Relaxed structures: Immm Ti3B4(001) on P63/mmc Ti(0001)

3 cells of Ti3B4(001) on 4 of Ti(0001), with [100] along [11-20]; the film is strained by +4.0% and −3.4% in the plane and −0.5% along its normal. The learned potential PET-MAD placed the film on the substrate, for up to three pairs of terminations. DFT then relaxed up to 6 Å on each side of the interface, with the rest of the substrate held and the rest of the film rigid, and the same atoms of each slab alone.

The interface (24 B and 38 Ti atoms), relaxed in r2SCAN+rVV10:
62
Lattice="2.93 0 0 0 10.1498 0 0 0 36" pbc="T T F"
Ti 1.456 0.847 6.519
Ti 2.921 3.385 6.519
Ti 1.456 5.922 6.519
Ti 2.921 8.46 6.519
Ti 0 1.69 8.69
Ti 1.465 4.228 8.69
Ti 0 6.765 8.69
Ti 1.465 9.303 8.69
Ti 1.465 0.846 11.05
Ti 0 3.383 11.05
Ti 1.465 5.921 11.05
Ti 0 8.458 11.05
Ti 0.131 6.72 13.218
Ti 1.249 9.534 13.18
Ti 1.704 4.329 13.441
Ti 2.501 1.772 13.765
Ti 2.424 8.311 15.102
Ti 0.887 0.306 15.874
Ti 0.69 3.274 15.883
Ti 0.905 6.156 15.874
Ti 2.279 8.321 17.736
Ti 2.276 1.598 17.829
Ti 2.267 4.916 17.849
B 0.797 3.251 18.538
B 0.813 6.614 18.506
B 0.815 10.038 18.492
B 2.277 6.63 19.421
B 2.279 10.025 19.409
B 2.264 3.247 19.458
Ti 0.806 1.554 20.315
Ti 0.805 4.942 20.323
Ti 0.811 8.327 20.27
B 2.269 3.248 21.206
B 2.274 6.641 21.183
B 2.274 10.009 21.178
B 0.805 3.248 22.136
B 0.808 6.637 22.116
B 0.808 10.011 22.113
Ti 2.272 1.557 22.818
Ti 2.272 4.941 22.818
Ti 2.272 8.324 22.818
Ti 0.807 3.249 24.618
Ti 0.807 6.632 24.618
Ti 0.807 10.015 24.618
B 2.271 1.558 25.303
B 2.271 4.942 25.303
B 2.271 8.325 25.303
B 0.806 1.558 26.225
B 0.806 4.941 26.225
B 0.806 8.324 26.225
Ti 2.27 3.249 27.12
Ti 2.27 6.632 27.12
Ti 2.27 10.015 27.12
B 0.806 1.558 27.985
B 0.806 4.941 27.985
B 0.806 8.324 27.985
B 2.271 1.558 28.912
B 2.271 4.941 28.912
B 2.271 8.325 28.912
Ti 0.806 3.252 29.557
Ti 0.806 6.635 29.557
Ti 0.806 10.018 29.557

The strained slab of Immm Ti3B4(001) alone (24 B and 18 Ti atoms), relaxed in r2SCAN+rVV10:
42
Lattice="2.93 0 0 0 10.1498 0 0 0 25.6" pbc="T T F"
Ti 2.25 1.535 6.955
Ti 2.25 4.918 6.955
Ti 2.25 8.301 6.955
B 0.785 3.226 7.616
B 0.785 6.609 7.616
B 0.785 9.992 7.616
B 2.25 3.226 8.523
B 2.25 6.609 8.523
B 2.25 9.993 8.523
Ti 0.785 1.534 9.393
Ti 0.785 4.918 9.393
Ti 0.785 8.301 9.393
B 2.25 3.226 10.292
B 2.25 6.609 10.292
B 2.25 9.993 10.292
B 0.785 3.226 11.223
B 0.785 6.609 11.223
B 0.785 9.993 11.223
Ti 2.25 1.534 11.9
Ti 2.25 4.918 11.9
Ti 2.25 8.301 11.9
Ti 0.785 3.226 13.7
Ti 0.785 6.609 13.7
Ti 0.785 9.992 13.7
B 2.249 1.536 14.385
B 2.249 4.919 14.385
B 2.249 8.302 14.385
B 0.784 1.535 15.307
B 0.784 4.918 15.307
B 0.784 8.302 15.307
Ti 2.249 3.226 16.203
Ti 2.249 6.609 16.203
Ti 2.249 9.993 16.203
B 0.784 1.535 17.067
B 0.784 4.918 17.067
B 0.784 8.301 17.067
B 2.249 1.535 17.995
B 2.249 4.918 17.995
B 2.249 8.302 17.995
Ti 0.784 3.229 18.639
Ti 0.784 6.612 18.639
Ti 0.784 9.996 18.639
